Relaxed structures from a DFT study of Al substituting for Ti at the coincidence interface of C54 TiSi2(001) with Ta-terminated WC-type TaN(0001)

They can include metastable forms and reference structures, such as a clean host or a free molecule. Learned potentials proposed many of the starting structures, and made any amorphous part.

A periodic cell (AlN57Si84Ta76Ti41), relaxed in r2SCAN with the first 59 atoms held:
259
Lattice="11.873 4.1324 0 2.3153 12.3972 0 0.4343 0.3208 24.1686" pbc="T T T"
Si 9.677 5.184 0.043
Si 1.862 6.778 0.019
Si 11.534 9.243 0.044
Si 6.886 9.517 0.03
Si 9.254 13.651 0
Si 4.654 2.365 0.056
Si 4.646 5.151 0.074
Si 6.914 6.719 0.055
Si 11.966 6.687 0.053
Ti 7.105 4.066 0.214
Ti 4.449 7.797 0.209
Si 2.211 9.549 0.192
Ti 6.93 12.13 0.25
Si 11.642 14.684 0.176
Ti 2.358 3.856 0.275
Ti 9.185 8.05 0.252
Ti 11.47 12.011 0.262
Ti 2.332 12.211 0.251
Si 2.337 1.17 0.476
Si 9.191 10.695 0.472
N 4.454 2.196 20.539
N 1.575 2.393 20.547
N 8.96 4.377 20.502
N 6.085 4.59 20.497
N 3.201 4.788 20.518
N 10.556 6.762 20.51
N 7.686 6.989 20.485
N 4.837 7.207 20.481
N 1.982 7.398 20.511
N 12.201 9.172 20.499
N 9.325 9.377 20.541
N 6.466 9.595 20.469
N 3.54 9.807 20.475
N 8.063 11.978 20.526
N 5.159 12.203 20.525
N 12.563 14.166 20.527
N 9.671 14.342 20.477
N 14.159 16.542 20.509
N 10.945 11.767 20.552
Ta 7.452 3.585 21.884
Ta 4.952 8.907 21.865
Ta 6.556 11.261 21.943
Ta 8.157 13.649 21.947
Ta 4.6 3.892 22.011
Ta 1.677 4.059 21.974
Ta 11.893 5.793 21.985
Ta 8.993 6.063 21.969
Ta 6.201 6.26 21.992
Ta 3.402 6.442 21.974
Ta 10.73 8.451 21.969
Ta 7.803 8.623 21.984
Ta 2.095 9.028 22.011
Ta 12.369 10.837 21.98
Ta 3.634 11.432 21.972
Ta 11.091 13.462 21.982
Ta 12.641 15.888 22.016
Ta 2.965 1.464 22.104
Ta 9.436 11.041 22.095
Si 5.025 10.939 24.163
Ti 3.362 5.94 2.211
Ti 8.183 5.947 2.209
Si 8.251 3.201 2.305
Si 5.752 4.541 2.284
Si 10.544 4.528 2.309
Si 0.976 4.574 2.292
Si 5.795 7.348 2.284
Si 10.566 7.322 2.267
Si 3.297 8.682 2.297
Ti 5.725 10.074 2.284
Si 12.86 11.496 2.322
Ti 8.132 14.22 2.309
Ti 1.029 1.845 2.397
Si 3.488 3.177 2.386
Si 8.054 8.722 2.358
Ti 10.514 10.051 2.394
Si 3.424 11.476 2.38
Si 8.102 11.494 2.42
Si 5.767 12.811 2.428
Si 10.434 12.82 2.402
Ti 12.869 14.212 2.37
Si 8.114 4.574 4.429
Ti 5.765 5.946 4.433
Ti 10.531 5.95 4.433
Si 3.415 7.319 4.419
Si 8.185 7.323 4.421
Si 5.698 8.669 4.424
Si 1.004 0.426 4.48
Ti 3.41 1.832 4.524
Si 1.061 3.247 4.505
Si 5.828 3.234 4.469
Si 3.347 4.576 4.451
Si 10.47 8.653 4.488
Ti 3.356 10.058 4.461
Ti 8.11 10.076 4.493
Ti 12.874 10.08 4.465
Si 5.755 11.439 4.478
Si 10.509 11.473 4.495
Si 12.828 12.828 4.481
Si 8.076 12.859 4.503
Ti 10.479 14.245 4.488
Si 12.876 15.609 4.478
Ti 6.936 8.015 6.546
Si 2.166 2.531 6.646
Si 6.925 2.537 6.625
Ti 4.575 3.901 6.617
Ti 9.343 3.9 6.602
Si 2.245 5.285 6.643
Si 6.992 5.28 6.599
Si 11.75 5.317 6.576
Si 4.508 6.612 6.576
Si 9.288 6.601 6.565
Ti 2.192 8.003 6.577
Ti 11.695 8.036 6.642
Si 4.587 9.377 6.561
Si 9.348 9.421 6.588
Si 2.149 10.771 6.575
Si 6.904 10.8 6.584
Si 11.66 10.77 6.602
Ti 4.552 12.164 6.577
Ti 9.305 12.186 6.607
Si 11.708 13.545 6.601
Si 6.968 13.564 6.633
Si 6.922 9.437 8.641
Si 4.572 10.737 8.642
Si 2.287 1.123 8.708
Si 4.696 5.33 8.726
Si 2.04 6.646 8.726
Si 6.891 6.676 8.682
Ti 9.332 8.001 8.669
Si 2.216 9.416 8.673
Si 9.239 10.769 8.689
Ti 11.665 12.163 8.742
Ti 14.014 16.324 8.678
Si 4.56 2.507 8.773
Ti 6.978 3.919 8.84
Si 9.375 5.275 8.78
Si 11.649 6.629 8.774
Ti 4.553 8.026 8.758
Si 11.691 9.46 8.781
Ti 6.937 12.163 8.772
Si 9.36 13.589 8.755
Si 11.651 14.896 8.753
Ti 2.152 3.898 8.857
Si 8.055 8.71 10.594
Si 3.483 11.554 10.591
Al 3.248 5.712 10.717
Ti 1.154 1.839 10.814
Ti 8.005 6.041 10.809
Ti 10.331 10.03 10.836
Ti 5.742 10.101 10.822
Ti 13.04 14.354 10.806
Si 10.253 12.716 10.883
Ti 8.159 14.412 10.856
Si 3.447 3.064 10.993
Si 8.441 3.161 11.01
Si 10.77 4.657 11.037
Si 10.334 7.197 11.022
Si 5.761 12.726 11.005
Si 5.87 4.613 11.077
Si 5.851 7.556 11.089
Si 3.398 8.546 11.086
Si 12.429 8.661 11.081
Si 8.036 11.568 11.089
Si 12.582 11.849 11.076
Ta 7.811 8.647 13.147
Ta 3.659 11.458 13.126
Ta 2.996 1.499 13.242
Ta 11.044 13.47 13.212
Ta 7.407 3.657 13.296
Ta 4.604 3.853 13.255
Ta 1.786 4.029 13.275
Ta 11.942 5.798 13.29
Ta 9.128 6.051 13.271
Ta 6.223 6.213 13.263
Ta 3.338 6.48 13.285
Ta 10.731 8.43 13.295
Ta 4.943 8.846 13.285
Ta 2.01 9.019 13.252
Ta 12.331 10.719 13.28
Ta 9.462 11.052 13.285
Ta 6.544 11.268 13.297
Ta 12.596 15.797 13.256
Ta 8.177 13.585 13.36
N 1.589 2.39 14.738
N 8.954 4.364 14.74
N 3.224 4.793 14.75
N 7.715 6.981 14.698
N 4.835 7.183 14.737
N 1.943 7.39 14.74
N 9.324 9.367 14.71
N 6.447 9.582 14.705
N 3.544 9.803 14.693
N 10.952 11.758 14.72
N 5.157 12.203 14.703
N 12.548 14.137 14.722
N 9.673 14.366 14.745
N 14.152 16.522 14.695
N 4.482 2.186 14.751
N 6.078 4.586 14.754
N 10.585 6.768 14.761
N 12.231 9.107 14.755
N 8.056 11.943 14.773
Ta 7.826 8.642 16.146
Ta 3.667 11.465 16.138
Ta 2.971 1.457 16.175
Ta 7.472 3.635 16.176
Ta 4.588 3.851 16.183
Ta 1.714 4.062 16.183
Ta 11.964 5.806 16.174
Ta 9.085 6.033 16.169
Ta 6.209 6.254 16.167
Ta 3.329 6.461 16.173
Ta 10.704 8.419 16.182
Ta 4.94 8.86 16.154
Ta 2.06 9.072 16.16
Ta 12.324 10.808 16.178
Ta 9.441 11.026 16.181
Ta 6.552 11.247 16.171
Ta 11.054 13.417 16.167
Ta 8.171 13.636 16.192
Ta 12.662 15.814 16.163
N 4.466 2.184 17.636
N 1.59 2.398 17.634
N 8.97 4.363 17.617
N 6.087 4.581 17.621
N 3.208 4.794 17.63
N 10.584 6.756 17.626
N 7.705 6.98 17.613
N 4.825 7.192 17.61
N 1.947 7.407 17.622
N 12.205 9.146 17.63
N 9.322 9.369 17.623
N 6.444 9.585 17.606
N 3.554 9.806 17.601
N 10.94 11.755 17.628
N 8.058 11.97 17.63
N 5.165 12.195 17.618
N 12.553 14.148 17.618
N 9.673 14.361 17.624
N 14.163 16.539 17.614
Ta 4.942 8.865 19.043
Ta 2.965 1.463 19.098
Ta 7.468 3.636 19.059
Ta 4.584 3.852 19.082
Ta 1.705 4.071 19.084
Ta 11.957 5.814 19.08
Ta 9.082 6.035 19.068
Ta 6.202 6.251 19.06
Ta 3.328 6.462 19.071
Ta 10.7 8.43 19.079
Ta 7.825 8.652 19.06
Ta 2.06 9.079 19.069
Ta 12.323 10.818 19.08
Ta 9.444 11.035 19.098
Ta 6.556 11.257 19.067
Ta 3.669 11.473 19.061
Ta 11.056 13.421 19.076
Ta 8.169 13.639 19.077
Ta 12.664 15.817 19.073

A periodic cell (AlN57Si84Ta76Ti41), relaxed in r2SCAN with the first 59 atoms held:
259
Lattice="11.873 4.1324 0 2.3153 12.3972 0 0.4343 0.3208 24.1686" pbc="T T T"
Si 9.677 5.184 0.043
Si 1.862 6.778 0.019
Si 11.534 9.243 0.044
Si 6.886 9.517 0.03
Si 9.254 13.651 0
Si 4.654 2.365 0.056
Si 4.646 5.151 0.074
Si 6.914 6.719 0.055
Si 11.966 6.687 0.053
Ti 7.105 4.066 0.214
Ti 4.449 7.797 0.209
Si 2.211 9.549 0.192
Ti 6.93 12.13 0.25
Si 11.642 14.684 0.176
Ti 2.358 3.856 0.275
Ti 9.185 8.05 0.252
Ti 11.47 12.011 0.262
Ti 2.332 12.211 0.251
Si 2.337 1.17 0.476
Si 9.191 10.695 0.472
N 4.454 2.196 20.539
N 1.575 2.393 20.547
N 8.96 4.377 20.502
N 6.085 4.59 20.497
N 3.201 4.788 20.518
N 10.556 6.762 20.51
N 7.686 6.989 20.485
N 4.837 7.207 20.481
N 1.982 7.398 20.511
N 12.201 9.172 20.499
N 9.325 9.377 20.541
N 6.466 9.595 20.469
N 3.54 9.807 20.475
N 8.063 11.978 20.526
N 5.159 12.203 20.525
N 12.563 14.166 20.527
N 9.671 14.342 20.477
N 14.159 16.542 20.509
N 10.945 11.767 20.552
Ta 7.452 3.585 21.884
Ta 4.952 8.907 21.865
Ta 6.556 11.261 21.943
Ta 8.157 13.649 21.947
Ta 4.6 3.892 22.011
Ta 1.677 4.059 21.974
Ta 11.893 5.793 21.985
Ta 8.993 6.063 21.969
Ta 6.201 6.26 21.992
Ta 3.402 6.442 21.974
Ta 10.73 8.451 21.969
Ta 7.803 8.623 21.984
Ta 2.095 9.028 22.011
Ta 12.369 10.837 21.98
Ta 3.634 11.432 21.972
Ta 11.091 13.462 21.982
Ta 12.641 15.888 22.016
Ta 2.965 1.464 22.104
Ta 9.436 11.041 22.095
Si 5.025 10.939 24.163
Ti 3.36 5.925 2.218
Ti 8.182 5.932 2.202
Si 8.25 3.187 2.303
Si 5.749 4.524 2.287
Si 10.542 4.511 2.306
Si 0.975 4.558 2.296
Si 5.794 7.329 2.282
Si 10.566 7.307 2.264
Si 3.292 8.664 2.297
Ti 5.723 10.057 2.282
Si 12.858 11.479 2.322
Ti 8.131 14.204 2.312
Ti 1.026 1.829 2.396
Si 3.486 3.159 2.388
Si 8.053 8.706 2.358
Ti 10.511 10.035 2.393
Si 3.425 11.458 2.376
Si 8.1 11.479 2.422
Si 5.763 12.795 2.427
Si 10.435 12.802 2.407
Ti 12.866 14.194 2.367
Si 8.118 4.554 4.419
Ti 5.769 5.923 4.439
Ti 10.541 5.929 4.429
Si 3.422 7.299 4.426
Si 8.195 7.304 4.411
Si 5.704 8.647 4.42
Si 1.013 0.404 4.477
Ti 3.415 1.806 4.527
Si 1.071 3.227 4.508
Si 5.834 3.213 4.479
Si 3.357 4.551 4.461
Si 10.482 8.63 4.488
Ti 3.365 10.037 4.458
Ti 8.117 10.051 4.493
Ti 12.885 10.059 4.467
Si 5.764 11.417 4.476
Si 10.516 11.45 4.496
Si 8.082 12.837 4.509
Si 12.841 12.805 4.479
Ti 10.486 14.228 4.486
Si 12.89 15.588 4.469
Ti 6.952 7.984 6.537
Si 4.597 9.333 6.545
Si 6.935 2.5 6.644
Ti 4.592 3.866 6.633
Ti 9.345 3.856 6.581
Si 2.243 5.236 6.636
Si 7.015 5.245 6.609
Si 11.753 5.284 6.58
Si 4.53 6.576 6.596
Si 9.276 6.557 6.562
Ti 2.192 7.961 6.584
Ti 11.686 7.986 6.65
Si 9.35 9.378 6.589
Si 2.156 10.74 6.569
Si 11.664 10.729 6.594
Si 6.913 10.771 6.587
Ti 4.565 12.14 6.571
Ti 9.31 12.15 6.613
Si 6.978 13.541 6.639
Si 11.708 13.509 6.584
Si 2.163 2.497 6.652
Si 6.913 9.389 8.635
Si 4.61 10.693 8.61
Si 2.325 1.093 8.708
Si 9.437 5.235 8.7
Si 6.817 6.646 8.662
Ti 9.333 7.963 8.681
Si 2.24 9.384 8.666
Si 9.254 10.723 8.686
Ti 11.684 12.13 8.7
Si 11.697 14.858 8.747
Ti 14.04 16.284 8.69
Si 4.582 2.458 8.795
Si 4.625 5.269 8.775
Si 2.103 6.613 8.768
Si 11.66 6.591 8.821
Ti 4.547 7.976 8.767
Si 11.684 9.421 8.764
Ti 6.958 12.133 8.779
Si 9.387 13.531 8.765
Ti 2.193 3.869 8.864
Ti 7.016 3.891 8.869
Si 7.982 8.64 10.604
Si 3.55 11.431 10.561
Ti 1.217 1.792 10.817
Al 8.002 5.909 10.775
Ti 10.274 9.905 10.825
Ti 5.765 10.028 10.818
Ti 13.056 14.285 10.81
Ti 3.246 5.723 10.855
Si 12.893 11.623 10.887
Si 10.425 12.595 10.89
Ti 8.277 14.418 10.871
Si 3.491 3.09 11.008
Si 5.684 4.643 11.006
Si 10.399 7.146 11.024
Si 5.777 12.67 11.043
Si 11.058 4.467 11.122
Si 5.458 7.413 11.072
Si 3.386 8.681 11.06
Si 12.548 8.823 11.062
Si 8.065 11.592 11.094
Si 10.794 15.284 11.072
Ta 3.643 11.476 13.122
Ta 2.985 1.507 13.243
Ta 9.094 6.053 13.248
Ta 6.207 6.258 13.227
Ta 7.829 8.691 13.175
Ta 12.359 10.752 13.23
Ta 11.027 13.471 13.232
Ta 7.397 3.667 13.273
Ta 4.598 3.873 13.256
Ta 1.785 4.049 13.277
Ta 11.929 5.812 13.274
Ta 10.74 8.439 13.262
Ta 4.937 8.883 13.304
Ta 2.011 9.028 13.271
Ta 9.475 11.072 13.267
Ta 6.532 11.262 13.305
Ta 12.576 15.783 13.272
Ta 3.346 6.516 13.372
Ta 8.143 13.586 13.359
N 4.467 2.198 14.75
N 1.581 2.397 14.734
N 8.938 4.373 14.73
N 6.072 4.598 14.744
N 10.572 6.777 14.739
N 7.711 6.995 14.694
N 12.235 9.133 14.736
N 9.33 9.381 14.7
N 6.446 9.595 14.724
N 3.538 9.817 14.709
N 10.948 11.767 14.72
N 5.147 12.206 14.706
N 12.54 14.142 14.736
N 9.66 14.384 14.731
N 14.14 16.534 14.695
N 3.221 4.814 14.76
N 4.856 7.203 14.757
N 1.925 7.407 14.763
N 8.056 11.951 14.77
Ta 7.827 8.65 16.149
Ta 3.661 11.476 16.142
Ta 2.963 1.465 16.175
Ta 7.464 3.646 16.169
Ta 4.584 3.86 16.183
Ta 1.709 4.07 16.18
Ta 11.956 5.815 16.167
Ta 9.08 6.042 16.159
Ta 6.211 6.262 16.165
Ta 3.327 6.472 16.191
Ta 10.703 8.429 16.169
Ta 4.941 8.87 16.166
Ta 2.054 9.083 16.172
Ta 12.317 10.818 16.174
Ta 9.439 11.034 16.177
Ta 6.55 11.257 16.174
Ta 11.047 13.426 16.17
Ta 8.165 13.645 16.188
Ta 12.654 15.824 16.165
N 4.462 2.19 17.634
N 1.586 2.405 17.632
N 8.966 4.371 17.614
N 6.084 4.588 17.619
N 3.205 4.799 17.633
N 10.58 6.762 17.619
N 7.706 6.985 17.611
N 4.828 7.199 17.616
N 1.942 7.414 17.627
N 12.201 9.152 17.626
N 9.322 9.374 17.621
N 6.444 9.593 17.61
N 3.552 9.814 17.607
N 10.937 11.761 17.627
N 8.056 11.976 17.629
N 5.161 12.203 17.619
N 12.547 14.155 17.621
N 9.668 14.368 17.622
N 14.158 16.547 17.613
Ta 4.941 8.869 19.047
Ta 2.963 1.466 19.098
Ta 7.466 3.64 19.057
Ta 4.583 3.855 19.082
Ta 1.703 4.074 19.083
Ta 11.955 5.818 19.077
Ta 9.081 6.038 19.065
Ta 6.202 6.254 19.06
Ta 3.327 6.465 19.075
Ta 10.699 8.432 19.075
Ta 7.826 8.655 19.06
Ta 2.058 9.083 19.073
Ta 12.321 10.82 19.08
Ta 9.443 11.038 19.096
Ta 6.555 11.261 19.068
Ta 3.667 11.478 19.062
Ta 11.054 13.424 19.076
Ta 8.167 13.643 19.076
Ta 12.661 15.821 19.073

A periodic cell (AlN57Si84Ta76Ti41), relaxed in r2SCAN with the first 59 atoms held:
259
Lattice="11.873 4.1324 0 2.3153 12.3972 0 0.4343 0.3208 24.1686" pbc="T T T"
Si 9.677 5.184 0.043
Si 1.862 6.778 0.019
Si 11.534 9.243 0.044
Si 6.886 9.517 0.03
Si 9.254 13.651 0
Si 4.654 2.365 0.056
Si 4.646 5.151 0.074
Si 6.914 6.719 0.055
Si 11.966 6.687 0.053
Ti 7.105 4.066 0.214
Ti 4.449 7.797 0.209
Si 2.211 9.549 0.192
Ti 6.93 12.13 0.25
Si 11.642 14.684 0.176
Ti 2.358 3.856 0.275
Ti 9.185 8.05 0.252
Ti 11.47 12.011 0.262
Ti 2.332 12.211 0.251
Si 2.337 1.17 0.476
Si 9.191 10.695 0.472
N 4.454 2.196 20.539
N 1.575 2.393 20.547
N 8.96 4.377 20.502
N 6.085 4.59 20.497
N 3.201 4.788 20.518
N 10.556 6.762 20.51
N 7.686 6.989 20.485
N 4.837 7.207 20.481
N 1.982 7.398 20.511
N 12.201 9.172 20.499
N 9.325 9.377 20.541
N 6.466 9.595 20.469
N 3.54 9.807 20.475
N 8.063 11.978 20.526
N 5.159 12.203 20.525
N 12.563 14.166 20.527
N 9.671 14.342 20.477
N 14.159 16.542 20.509
N 10.945 11.767 20.552
Ta 7.452 3.585 21.884
Ta 4.952 8.907 21.865
Ta 6.556 11.261 21.943
Ta 8.157 13.649 21.947
Ta 4.6 3.892 22.011
Ta 1.677 4.059 21.974
Ta 11.893 5.793 21.985
Ta 8.993 6.063 21.969
Ta 6.201 6.26 21.992
Ta 3.402 6.442 21.974
Ta 10.73 8.451 21.969
Ta 7.803 8.623 21.984
Ta 2.095 9.028 22.011
Ta 12.369 10.837 21.98
Ta 3.634 11.432 21.972
Ta 11.091 13.462 21.982
Ta 12.641 15.888 22.016
Ta 2.965 1.464 22.104
Ta 9.436 11.041 22.095
Si 5.025 10.939 24.163
Ti 3.356 5.927 2.218
Ti 8.179 5.932 2.209
Si 8.245 3.189 2.308
Si 5.745 4.528 2.29
Si 10.536 4.512 2.309
Si 0.97 4.558 2.294
Si 5.79 7.328 2.286
Si 10.562 7.308 2.264
Si 3.289 8.664 2.298
Ti 5.718 10.057 2.283
Si 12.854 11.481 2.325
Ti 8.126 14.206 2.312
Ti 1.022 1.829 2.394
Si 3.482 3.163 2.387
Si 8.048 8.704 2.356
Ti 10.508 10.037 2.39
Si 3.417 11.459 2.381
Si 8.096 11.479 2.42
Si 5.759 12.795 2.426
Si 10.429 12.805 2.403
Ti 12.861 14.197 2.373
Si 8.107 4.554 4.438
Ti 5.761 5.926 4.448
Ti 10.526 5.932 4.431
Si 3.408 7.297 4.432
Si 8.178 7.302 4.419
Si 5.69 8.65 4.423
Si 0.993 0.403 4.474
Ti 3.405 1.81 4.523
Si 1.061 3.229 4.496
Si 5.826 3.216 4.479
Si 3.347 4.556 4.461
Si 10.46 8.636 4.478
Ti 3.35 10.041 4.462
Ti 8.101 10.056 4.49
Ti 12.868 10.059 4.467
Si 5.749 11.42 4.472
Si 10.5 11.451 4.493
Si 8.067 12.835 4.503
Si 12.826 12.806 4.483
Ti 10.469 14.226 4.488
Si 12.866 15.594 4.483
Ti 6.924 7.981 6.54
Si 6.917 2.496 6.642
Ti 4.564 3.86 6.631
Ti 9.346 3.88 6.627
Si 2.221 5.233 6.639
Si 6.991 5.241 6.613
Si 11.756 5.304 6.583
Si 4.504 6.579 6.592
Si 9.282 6.575 6.563
Ti 2.178 7.969 6.59
Ti 11.685 8.008 6.615
Si 4.578 9.345 6.561
Si 9.337 9.384 6.582
Si 2.145 10.745 6.576
Si 11.65 10.743 6.592
Si 6.893 10.778 6.574
Ti 4.539 12.135 6.569
Ti 9.296 12.156 6.606
Si 6.955 13.538 6.638
Si 11.694 13.522 6.59
Si 2.142 2.491 6.656
Si 6.882 9.407 8.617
Si 4.575 10.714 8.636
Si 2.339 1.067 8.7
Si 6.843 6.634 8.679
Si 11.603 6.616 8.729
Ti 9.318 7.961 8.685
Si 2.217 9.399 8.673
Si 9.23 10.735 8.682
Ti 11.675 12.134 8.704
Ti 14.024 16.282 8.677
Si 4.551 2.46 8.789
Si 4.595 5.275 8.768
Si 9.374 5.252 8.818
Si 2.093 6.601 8.758
Ti 4.519 7.984 8.765
Si 11.645 9.415 8.758
Ti 6.929 12.139 8.781
Si 9.377 13.518 8.776
Si 11.659 14.848 8.753
Ti 2.155 3.853 8.88
Ti 6.975 3.866 8.852
Si 7.942 8.663 10.564
Si 3.475 11.444 10.604
Al 1.185 1.855 10.799
Ti 7.943 5.966 10.807
Ti 10.266 9.953 10.821
Ti 5.738 10.075 10.822
Ti 13.028 14.307 10.817
Ti 3.23 5.706 10.86
Si 12.92 11.652 10.893
Si 10.453 12.627 10.895
Ti 8.24 14.388 10.864
Si 3.513 3.092 10.993
Si 8.495 3.137 11.03
Si 5.696 4.636 11.011
Si 10.717 4.673 11.008
Si 5.678 7.449 11.038
Si 10.024 7.364 11.107
Si 3.416 8.571 11.075
Si 12.559 9.03 11.098
Si 8.092 11.501 11.076
Si 5.968 12.707 11.059
Ta 7.842 8.641 13.127
Ta 2.972 1.492 13.218
Ta 6.188 6.225 13.248
Ta 3.674 11.431 13.165
Ta 11.025 13.502 13.223
Ta 7.369 3.665 13.269
Ta 4.573 3.86 13.255
Ta 1.769 4.054 13.277
Ta 11.949 5.789 13.253
Ta 9.128 6.049 13.254
Ta 10.777 8.463 13.273
Ta 4.95 8.861 13.296
Ta 2.017 9.038 13.263
Ta 12.351 10.792 13.256
Ta 9.48 11.082 13.274
Ta 6.547 11.245 13.313
Ta 12.621 15.806 13.252
Ta 3.336 6.512 13.374
Ta 8.147 13.588 13.365
N 4.46 2.188 14.745
N 1.592 2.396 14.731
N 8.945 4.366 14.718
N 6.064 4.592 14.749
N 10.597 6.775 14.731
N 7.718 6.98 14.683
N 12.25 9.143 14.744
N 9.336 9.376 14.691
N 6.459 9.577 14.712
N 3.548 9.808 14.714
N 10.951 11.776 14.727
N 5.16 12.195 14.71
N 12.546 14.152 14.725
N 9.659 14.378 14.738
N 14.155 16.533 14.697
N 3.214 4.813 14.763
N 4.85 7.198 14.765
N 1.929 7.416 14.771
N 8.059 11.948 14.774
Ta 7.834 8.644 16.139
Ta 3.668 11.473 16.148
Ta 2.967 1.459 16.172
Ta 7.467 3.643 16.165
Ta 4.583 3.855 16.184
Ta 1.712 4.069 16.182
Ta 11.964 5.814 16.161
Ta 9.088 6.038 16.155
Ta 6.213 6.258 16.166
Ta 3.329 6.471 16.194
Ta 10.71 8.427 16.168
Ta 4.946 8.865 16.166
Ta 2.057 9.085 16.173
Ta 12.321 10.823 16.181
Ta 9.443 11.031 16.178
Ta 6.556 11.25 16.175
Ta 11.05 13.428 16.168
Ta 8.166 13.642 16.19
Ta 12.659 15.823 16.16
N 4.462 2.187 17.634
N 1.589 2.402 17.631
N 8.968 4.369 17.61
N 6.086 4.584 17.619
N 3.207 4.797 17.634
N 10.585 6.761 17.616
N 7.71 6.983 17.608
N 4.83 7.197 17.618
N 1.944 7.415 17.63
N 12.204 9.152 17.627
N 9.325 9.372 17.617
N 6.449 9.588 17.608
N 3.556 9.812 17.609
N 10.938 11.762 17.628
N 8.059 11.974 17.63
N 5.166 12.2 17.62
N 12.55 14.156 17.62
N 9.67 14.368 17.622
N 14.161 16.546 17.613
Ta 4.944 8.867 19.047
Ta 2.964 1.465 19.098
Ta 7.468 3.639 19.057
Ta 4.584 3.854 19.082
Ta 1.704 4.073 19.084
Ta 11.957 5.817 19.076
Ta 9.083 6.037 19.063
Ta 6.204 6.253 19.06
Ta 3.328 6.465 19.076
Ta 10.7 8.431 19.075
Ta 7.828 8.653 19.058
Ta 2.06 9.083 19.073
Ta 12.322 10.82 19.081
Ta 9.444 11.037 19.096
Ta 6.557 11.259 19.068
Ta 3.669 11.477 19.064
Ta 11.055 13.424 19.076
Ta 8.168 13.642 19.076
Ta 12.663 15.821 19.072
